Relaxed structures from a DFT study of one Ga atom on free-standing monolayer GaS with one S vacancy in the upper face

They can include metastable forms and reference structures, such as a clean host or a free molecule. Learned potentials proposed many of the starting structures, and made any amorphous part.

A slab (Ga33S31, net moment 1 μB), relaxed in r2SCAN+rVV10:
64
Lattice="14.3082 0 0 -7.1541 12.3913 0 0 0 19" pbc="T T F"
Ga 12.508 1.015 6.254
S 7.165 12.36 8.031
S 1.794 3.11 8.064
S 5.383 3.071 8.115
S 8.968 3.057 8.139
S -0.012 6.169 8.117
S 3.572 6.172 8.106
S 7.164 6.155 8.114
S 5.335 9.244 8.066
S 8.948 9.248 8.069
S -1.794 9.27 8.107
S 1.783 9.277 8.115
S -3.557 12.37 8.068
S 12.548 2.998 8.239
S 10.738 6.137 8.151
S 0.032 12.375 8.151
S 3.655 12.378 8.238
Ga 1.821 1.044 9.158
Ga 5.36 1.003 9.192
Ga 0.061 4.128 9.236
Ga 3.586 4.107 9.175
Ga 7.166 4.098 9.202
Ga -1.79 7.214 9.204
Ga 1.782 7.206 9.187
Ga 5.368 7.193 9.174
Ga 8.942 7.208 9.193
Ga 3.586 10.235 9.236
Ga -3.594 10.31 9.164
Ga -0.01 10.295 9.204
Ga 7.138 10.254 9.16
Ga 8.95 1.021 9.262
Ga 10.722 4.091 9.262
Ga 12.645 0.933 9.438
Ga 5.305 1.012 11.633
Ga 1.521 1.079 11.621
Ga 3.579 4.107 11.614
Ga 7.189 4.085 11.642
Ga -1.816 7.234 11.641
Ga 1.767 7.215 11.629
Ga 5.364 7.199 11.614
Ga 8.907 7.253 11.634
Ga -0.041 10.308 11.64
Ga -3.667 10.351 11.6
Ga 6.957 10.499 11.623
Ga 9.043 0.98 11.703
Ga 10.804 4.031 11.704
Ga -0.003 4.115 11.685
Ga 3.565 10.298 11.686
Ga 13.141 0.646 11.805
S 3.416 0.03 12.634
S 8.812 9.38 12.634
S -1.699 2.953 12.705
S 1.811 3.121 12.724
S 5.37 3.079 12.69
S 8.97 3.056 12.746
S -0.026 6.205 12.709
S 3.566 6.176 12.677
S 7.15 6.163 12.691
S 10.715 6.175 12.689
S 5.334 9.224 12.723
S -1.868 9.314 12.688
S 1.744 9.272 12.711
S 3.724 12.346 12.706
S -0.013 12.376 12.688

A slab (Ga33S31, net moment 1 μB), relaxed in r2SCAN+rVV10:
64
Lattice="14.3082 0 0 -7.1541 12.3913 0 0 0 19" pbc="T T F"
S 1.779 3.101 7.145
S -3.561 12.347 7.139
S 5.351 3.07 7.188
S 8.932 3.065 7.196
S 12.5 3.079 7.182
S -0.023 6.154 7.22
S 3.562 6.181 7.178
S 7.137 6.179 7.201
S 10.708 6.169 7.194
S -1.817 9.259 7.22
S 1.768 9.259 7.222
S 5.331 9.273 7.194
S 8.931 9.269 7.2
S 3.547 12.341 7.17
S -0.009 12.35 7.17
S 0.008 0.007 7.398
Ga 5.359 0.991 8.244
Ga 3.557 4.114 8.249
Ga 8.922 0.99 8.255
Ga 12.418 1.043 8.301
Ga 1.919 1.085 8.308
Ga -0.007 4.075 8.275
Ga 7.139 4.103 8.258
Ga 10.718 4.105 8.27
Ga -1.815 7.189 8.281
Ga 1.773 7.186 8.277
Ga 5.34 7.204 8.268
Ga 8.929 7.203 8.277
Ga -3.6 10.321 8.28
Ga -0.024 10.301 8.275
Ga 3.554 10.303 8.291
Ga 7.132 10.255 8.28
Ga 5.388 0.994 10.685
Ga 8.875 0.989 10.696
Ga 12.239 1.024 10.743
Ga 2.012 1.095 10.748
Ga -0.011 4.048 10.723
Ga 3.57 4.124 10.689
Ga 7.139 4.101 10.691
Ga 10.707 4.107 10.711
Ga -1.818 7.181 10.714
Ga 1.762 7.171 10.712
Ga 5.319 7.164 10.708
Ga 8.934 7.181 10.718
Ga 7.067 10.048 10.722
Ga -3.611 10.318 10.728
Ga -0.036 10.295 10.712
Ga 3.532 10.286 10.74
Ga 0.014 0.016 11.266
S 5.356 3.068 11.75
S 1.83 3.14 11.829
S 8.916 3.061 11.765
S 12.469 3.079 11.821
S -0.031 6.134 11.771
S 3.552 6.161 11.801
S 7.13 6.16 11.774
S 10.708 6.158 11.805
S -1.823 9.249 11.775
S 1.739 9.236 11.781
S 8.931 9.232 11.828
S -3.463 12.356 11.844
S -0.023 12.35 11.798
S 5.275 9.185 11.852
S 3.416 12.329 11.861

A slab (Ga33S31, net moment 1 μB), relaxed in r2SCAN+rVV10:
64
Lattice="14.3082 0 0 -7.1541 12.3913 0 0 0 19" pbc="T T F"
S -1.837 3.231 6.937
S 1.802 3.236 6.927
S -0.012 0.141 6.954
S 5.356 3.084 7.122
S 8.915 3.084 7.123
S -0.018 6.259 7.118
S -3.552 12.324 7.066
S 3.519 12.323 7.075
S -0.016 12.368 7.112
S 7.135 6.215 7.224
S 3.614 6.266 7.175
S 10.659 6.263 7.175
S -1.838 9.305 7.197
S 1.803 9.305 7.2
S 5.432 9.352 7.305
S 8.84 9.35 7.302
Ga 12.443 1.149 7.959
Ga 1.84 1.159 7.963
Ga -0.015 4.148 8.078
Ga 3.559 4.152 8.148
Ga 5.344 1 8.177
Ga 8.928 1.001 8.18
Ga 7.136 4.109 8.216
Ga 10.711 4.151 8.151
Ga -1.818 7.234 8.232
Ga 1.781 7.234 8.232
Ga -0.019 10.327 8.228
Ga 5.378 7.264 8.323
Ga 8.893 7.263 8.322
Ga -3.632 10.328 8.29
Ga 3.597 10.325 8.296
Ga 7.138 10.599 8.357
Ga 1.878 1.072 10.4
Ga 12.387 1.072 10.401
Ga -0.017 4.074 10.531
Ga 7.138 11.956 10.468
Ga 5.345 0.964 10.62
Ga 8.923 0.965 10.623
Ga 7.135 4.049 10.649
Ga 3.528 4.055 10.586
Ga 10.739 4.056 10.589
Ga -1.808 7.18 10.663
Ga 1.768 7.18 10.664
Ga -3.642 10.274 10.746
Ga -0.021 10.288 10.662
Ga 5.333 7.108 10.759
Ga 8.934 7.109 10.758
Ga 3.601 10.27 10.752
S 1.734 3.012 11.63
S 12.537 3.013 11.628
S 3.51 0.001 11.695
S 10.759 0 11.699
S 5.319 3.03 11.68
S 8.95 3.03 11.684
S -0.02 6.108 11.686
S 3.509 6.061 11.735
S 10.759 6.064 11.736
S -1.795 9.249 11.745
S 1.75 9.248 11.747
S -0.02 12.353 11.728
S 7.135 6.072 11.802
Ga 7.126 10.112 11.838
S -5.185 9.022 12.062
S 5.135 9.015 12.073

A slab (Ga33S31, net moment 1 μB), relaxed in r2SCAN+rVV10:
64
Lattice="14.3082 0 0 -7.1541 12.3913 0 0 0 19" pbc="T T F"
S -1.802 3.137 7.102
S -5.323 9.235 7.105
S 5.302 9.224 7.097
S 3.499 12.341 7.093
S 1.753 3.081 7.192
S 5.33 3.058 7.225
S 8.931 3.068 7.21
S 3.546 6.147 7.18
S -0.009 6.158 7.242
S 7.139 6.172 7.211
S 10.732 6.178 7.158
S -1.809 9.275 7.243
S 1.782 9.27 7.233
S -3.593 12.34 7.192
S -0.042 12.358 7.179
S 7.075 12.329 8.001
Ga 10.733 4.133 8.25
Ga 5.348 0.985 8.288
Ga 8.907 0.978 8.252
Ga 1.93 1.095 8.345
Ga 12.171 1.197 8.326
Ga -0.041 4.08 8.303
Ga 3.544 4.11 8.289
Ga 7.135 4.101 8.267
Ga -1.81 7.196 8.284
Ga 1.786 7.198 8.286
Ga 5.319 7.197 8.254
Ga 8.962 7.2 8.251
Ga 7.14 9.921 8.327
Ga -3.624 10.288 8.304
Ga -0.011 10.31 8.286
Ga 3.598 10.32 8.259
Ga 7.12 12.354 10.609
Ga 5.387 0.992 10.735
Ga 8.933 0.99 10.699
Ga 12.284 1.23 10.748
Ga 3.568 4.138 10.735
Ga 7.142 4.105 10.694
Ga 10.727 4.147 10.698
Ga -1.802 7.199 10.72
Ga 1.801 7.21 10.717
Ga 5.342 7.213 10.701
Ga 8.972 7.187 10.7
Ga 7.229 9.994 10.749
Ga 0.009 10.317 10.717
Ga 3.634 10.34 10.721
Ga 2.071 1.171 10.789
Ga -0.023 4.084 10.762
Ga -3.609 10.299 10.764
S 8.937 3.076 11.741
S 7.149 6.173 11.743
S 5.36 3.075 11.778
S 0.004 6.184 11.776
S 3.576 6.183 11.813
S 10.731 6.175 11.809
S -1.777 9.271 11.777
S 1.815 9.288 11.755
S 0.006 12.367 11.813
S 1.805 3.151 11.904
S 12.458 3.198 11.903
S 5.342 9.222 11.856
S 9.017 9.161 11.905
S -3.501 12.347 11.907
S 3.516 12.377 11.856
